Relaxed structures from a DFT study of the aqueous cleavage of the Si-O bond of Si(NH2)2(OH)-OSiH3 (a cluster model of silicon oxynitride) by water (helped by H3PO4); 3 further explicit waters

They can include metastable forms and fragments. Learned potentials proposed many of the starting structures.

The reactants' complex (19 H, 2 N, 10 O, 1 P and 2 Si atoms, singlet), relaxed in B3LYP-D4 in a continuum of water:
34
pbc="F F F"
N -3.372 0.667 0.823
Si -1.726 0.544 1.115
N -0.731 1.608 0.016
O -1.219 -0.956 0.784
O -1.368 1.106 2.583
Si -0.381 1.275 3.897
O 1.899 1.177 0.948
O 0.704 -2.935 -1.721
P 1.686 -1.817 -1.153
O 1.272 -1.438 0.252
O 3.088 -2.588 -1.122
O 1.843 -0.694 -2.139
O -0.65 0.457 -2.574
O -1.801 -2.031 -1.697
O 3.21 1.564 -1.488
H -3.815 0.22 0.024
H -3.94 1.414 1.216
H 0.276 1.593 0.32
H -1.038 2.588 0.019
H -0.242 -1.152 0.598
H 0.374 2.542 3.774
H -1.236 1.31 5.105
H 0.553 0.128 3.966
H 2.433 1.45 0.167
H -0.259 -2.656 -1.75
H -0.747 1.269 -0.979
H 1.779 0.209 0.806
H 3.152 -3.277 -0.438
H -1.204 -0.338 -2.448
H 0.269 0.105 -2.504
H -2.548 -2.634 -1.832
H -1.834 -1.749 -0.756
H 2.847 2.286 -2.023
H 2.727 0.752 -1.788

The products' complex (19 H, 2 N, 10 O, 1 P and 2 Si atoms, singlet), relaxed in B3LYP-D4 in a continuum of water:
34
pbc="F F F"
N -1.493 1.888 -0.782
Si -0.37 0.688 -1.793
N 0.773 -0.557 -2.819
O -0.966 1.382 -3.179
O -0.599 1.426 1.963
Si 0.723 2.302 2.423
O -2.911 -0.706 0.798
O 0.102 -2.557 0.216
P 0.467 -2.058 1.688
O -0.659 -1.205 2.228
O 0.545 -3.445 2.495
O 1.846 -1.475 1.736
O 2.847 -0.499 -0.557
O 0.946 1.346 -1.052
O -1.117 -0.664 -1.176
H -2.496 1.765 -0.949
H -1.279 2.866 -1.002
H 0.232 -1.251 -3.344
H 1.377 -0.075 -3.493
H -0.66 1.067 -4.04
H 0.583 3.638 1.798
H 1.991 1.672 1.985
H 0.769 2.461 3.901
H -3.498 -1.473 0.73
H -0.322 -1.854 -0.357
H 1.405 -1.076 -2.198
H -2.177 -0.987 1.4
H -1.317 1.764 0.231
H 3.765 -0.227 -0.414
H 2.533 -0.868 0.311
H -0.589 0.434 2.085
H 1.731 0.762 -0.899
H -0.311 -3.897 2.594
H -1.873 -0.585 -0.532

An intermediate (19 H, 2 N, 10 O, 1 P and 2 Si atoms, singlet), relaxed in B3LYP-D4 in a continuum of water:
34
pbc="F F F"
N -2.241 -0.419 0.287
Si -0.497 -0.526 1.115
N 1.266 -0.607 1.907
O -0.985 -1.647 2.229
O -0.523 1.076 1.434
Si -0.968 2.633 1.64
O 2.464 1.521 0.031
O 0.667 0.768 -1.868
P 0.479 -0.733 -1.808
O 0.158 -1.12 -0.295
O -0.56 -1.325 -2.712
O 1.844 -1.492 -2.096
O -2.571 -2.708 -1.549
O -1.848 1.85 -1.597
O 3.893 -0.678 -0.648
H -2.497 -1.285 -0.219
H -2.993 -0.213 0.951
H 1.881 0.073 1.441
H 1.259 -0.37 2.903
H 2.813 2.417 -0.08
H -0.268 3.486 0.653
H -0.587 3.057 3.01
H -2.435 2.781 1.481
H 3.501 0.169 -0.313
H 4.017 -1.231 0.139
H 1.704 -1.529 1.82
H 1.798 1.388 -0.693
H -2.255 0.345 -0.413
H 2.63 -1.202 -1.535
H -1.809 -2.269 -2.009
H -0.92 1.553 -1.77
H -2.306 1.733 -2.442
H -1.902 -1.957 2.211
H -2.209 -3.537 -1.202

An intermediate (19 H, 2 N, 10 O, 1 P and 2 Si atoms, singlet), relaxed in B3LYP-D4 in a continuum of water:
34
pbc="F F F"
N 2.006 0.157 -0.5
Si 1.173 -0.535 0.851
N 2.863 -1.293 1.514
O 0.604 -2.091 0.817
O 1.029 0.276 2.294
Si -0.232 0.873 3.169
O -2.882 3.03 -0.182
O -1.816 -1.77 -0.441
P -1.629 -0.289 -0.562
O -0.406 0.209 0.257
O -2.903 0.466 -0.071
O -1.42 0.194 -2.049
O -0.169 3.049 -0.109
O 0.79 -0.902 -2.887
O -0.413 -3.321 -2.263
H 3.023 0.203 -0.502
H 1.35 -0.677 -2.103
H 2.696 -1.858 2.352
H 3.544 -0.574 1.777
H -0.301 -2.198 0.456
H -0.714 2.163 2.624
H 0.265 1.094 4.549
H -1.357 -0.093 3.209
H -0.176 2.082 0.045
H 0.227 3.155 -0.988
H 3.322 -1.909 0.836
H -2.91 1.49 -0.137
H 1.63 1.014 -0.899
H -3.227 3.359 -1.026
H -1.904 3.195 -0.211
H 0.497 -1.833 -2.74
H -0.987 -3.643 -2.974
H -0.562 -0.177 -2.461
H -1.011 -2.844 -1.643

An intermediate (19 H, 2 N, 10 O, 1 P and 2 Si atoms, singlet), relaxed in B3LYP-D4 in a continuum of water:
34
pbc="F F F"
N -0.929 -2.062 1.214
Si -0.628 -0.177 0.952
N -0.359 1.711 0.609
O -1.888 0.112 2.084
O 0.662 -0.18 2.113
Si 0.652 0.064 3.738
O 0.463 2.397 -2.669
O 2.77 -0.79 0.544
P 1.933 -0.265 -0.73
O 0.44 -0.596 -0.361
O 2.092 1.238 -0.843
O 2.353 -1.078 -1.921
O -1.347 0.35 -2.799
O -1.936 -0.213 -0.412
O 0.343 -1.638 -3.643
H -0.05 -2.586 1.174
H -1.36 -2.262 2.121
H -0.352 2.275 1.464
H -1.064 2.121 -0.01
H 0.93 2.519 -3.508
H -0.136 -0.975 4.448
H 2.062 -0.016 4.195
H 0.113 1.403 4.09
H 1.131 1.997 -2.051
H 2.226 -0.613 1.352
H 0.558 1.844 0.148
H 0.023 -2.53 -3.441
H -1.544 -2.461 0.5
H -0.727 1.124 -2.785
H -0.792 -0.401 -3.133
H -1.693 0.03 -1.401
H -2.816 0.126 -0.189
H 1.097 -1.484 -3.014
H -2.227 1.013 2.165

An intermediate (19 H, 2 N, 10 O, 1 P and 2 Si atoms, singlet), relaxed in B3LYP-D4 in a continuum of water:
34
pbc="F F F"
N -0.579 -2.041 1.51
Si -0.536 -0.152 1.04
N -0.4 1.736 0.557
O -1.542 0.201 2.409
O 0.923 0.014 2.015
Si 1.116 0.494 3.57
O -0.167 2.029 -2.819
O 2.857 -0.521 0.264
P 1.834 -0.217 -0.944
O 0.433 -0.603 -0.364
O 1.863 1.269 -1.253
O 2.176 -1.134 -2.088
O -1.668 -0.053 -2.513
O -1.925 -0.357 -0.052
O -0.089 -1.958 -3.269
H 0.333 -2.485 1.377
H -0.848 -2.187 2.486
H -0.333 2.345 1.375
H -1.204 2.056 0.011
H 0.128 2.129 -3.737
H 0.486 -0.438 4.539
H 2.58 0.508 3.832
H 0.595 1.865 3.81
H 0.649 1.784 -2.295
H 2.362 -0.338 1.108
H 0.438 1.898 -0.023
H 0.039 -1.981 -4.23
H -1.25 -2.559 0.935
H -1.108 0.792 -2.653
H -1.079 -0.825 -2.836
H -1.799 -0.176 -1.467
H -2.8 -0.208 0.331
H 0.793 -1.689 -2.884
H -2.281 0.804 2.259

An intermediate (19 H, 2 N, 10 O, 1 P and 2 Si atoms, singlet), relaxed in B3LYP-D4 in a continuum of water:
34
pbc="F F F"
N -3.164 -0.756 -0.225
Si -1.758 0.013 0.877
N -0.366 0.797 1.988
O -2.958 0.445 1.94
O -1.064 -1.468 0.986
Si -0.202 -2.699 1.63
O -0.017 -0.421 -2.369
O 2.118 0.709 0.633
P 2.887 -0.366 -0.109
O 3.919 -1.125 0.657
O 3.604 0.299 -1.382
O 1.862 -1.435 -0.721
O 1.824 1.612 -2.894
O 0.746 2.639 -0.537
O -1.369 0.968 -0.42
H -3.853 -0.061 -0.527
H -2.788 -1.187 -1.074
H 0.576 0.67 1.557
H -0.48 1.805 2.135
H -2.729 0.928 2.746
H -1.028 -3.372 2.665
H 1.039 -2.198 2.265
H 0.124 -3.676 0.567
H 0.814 3.481 -0.064
H -0.638 0.053 -1.766
H 1.455 2.198 -2.198
H -0.555 -1.04 -2.885
H -3.679 -1.488 0.273
H -0.325 0.378 2.923
H 1.162 0.888 -2.938
H 1.152 -1.066 -1.313
H -0.654 1.654 -0.374
H 1.366 2.003 -0.077
H 2.981 0.82 -1.971

An intermediate (19 H, 2 N, 10 O, 1 P and 2 Si atoms, singlet), relaxed in B3LYP-D4 in a continuum of water:
34
pbc="F F F"
N -0.338 -2.555 -1.737
Si -0.55 -0.625 -1.409
N 1.28 -0.413 -2.094
O -1.087 -0.394 -3.029
O -2.077 -0.979 -0.706
Si -3.33 -0.052 -0.225
O 1.078 0.186 4.114
O 2.427 0.363 0.507
P 2.272 1.736 1.131
O 2.556 1.877 2.595
O 3.285 2.758 0.401
O 0.815 2.283 0.825
O -0.937 -0.656 2.507
O -0.542 1.076 -0.983
O 0.271 -0.981 0.227
H -0.07 -2.766 -2.703
H -1.235 -3.02 -1.574
H 1.258 0.241 -2.881
H 1.908 -0.006 -1.385
H -2.031 -0.558 -3.152
H -3.76 0.897 -1.286
H -4.47 -0.951 0.089
H -3.019 0.737 0.997
H 0.761 0.68 4.885
H 1.148 -0.494 0.405
H 1.738 -1.261 -2.442
H 1.629 0.833 3.598
H 0.343 -3.01 -1.122
H -0.221 -0.329 3.115
H -1.587 0.063 2.473
H 0.297 1.801 0.086
H -0.767 1.653 -1.726
H 3.237 2.732 -0.569
H -0.281 -0.865 1.069

An intermediate (19 H, 2 N, 10 O, 1 P and 2 Si atoms, singlet), relaxed in B3LYP-D4 in a continuum of water:
34
pbc="F F F"
N -1.151 1.548 -0.838
Si 0.557 0.719 -1.338
N 2.226 -0.243 -1.73
O 0.144 0.786 -3.029
O 1.021 0.741 0.398
Si 1.918 1.885 1.182
O -2.235 0.591 1.85
O 0.844 -2.613 0.354
P 0.194 -2.479 1.772
O 0.12 -0.93 2.073
O -1.311 -2.963 1.677
O 0.901 -3.261 2.81
O -2.664 -1.376 0.038
O 1.341 2.263 -1.47
O -0.153 -0.893 -1.147
H -1.909 1.296 -1.478
H -1.058 2.566 -0.887
H 2.613 -0.719 -0.91
H 2.097 -0.955 -2.454
H -0.308 -0.013 -3.331
H 1.262 3.214 1.225
H 3.29 2.016 0.635
H 2.037 1.401 2.583
H -2.781 0.816 2.618
H 0.457 -1.912 -0.338
H 2.947 0.399 -2.068
H -1.48 0.07 2.196
H -1.472 1.325 0.113
H -3.552 -1.591 -0.286
H -2.76 -0.613 0.659
H 0.499 -0.288 1.351
H 1.344 2.61 -2.371
H -1.88 -2.438 1.037
H -1.097 -0.959 -0.896

An intermediate (19 H, 2 N, 10 O, 1 P and 2 Si atoms, singlet), relaxed in B3LYP-D4 in a continuum of water:
34
pbc="F F F"
N -1.161 1.535 -0.886
Si 0.517 0.676 -1.404
N 2.193 -0.28 -1.716
O 0.165 0.784 -3.082
O 0.994 0.728 0.456
Si 1.831 1.978 1.229
O -2.069 0.59 1.832
O 0.839 -2.708 0.402
P 0.173 -2.475 1.833
O 0.133 -0.968 2.081
O -1.336 -2.998 1.699
O 0.862 -3.322 2.844
O -2.668 -1.341 0.04
O 1.343 2.186 -1.396
O -0.175 -0.891 -1.146
H -1.935 1.247 -1.491
H -1.078 2.55 -0.985
H 2.652 -0.59 -0.855
H 2.047 -1.117 -2.288
H -0.305 0.013 -3.427
H 1.082 3.248 1.178
H 3.202 2.109 0.698
H 1.902 1.521 2.637
H -2.556 0.788 2.645
H 0.498 -2.036 -0.276
H 2.865 0.31 -2.214
H -1.306 0.016 2.094
H -1.458 1.351 0.083
H -3.568 -1.491 -0.289
H -2.713 -0.582 0.671
H 0.638 -0.028 1.091
H 1.395 2.618 -2.258
H -1.893 -2.46 1.07
H -1.111 -0.962 -0.87
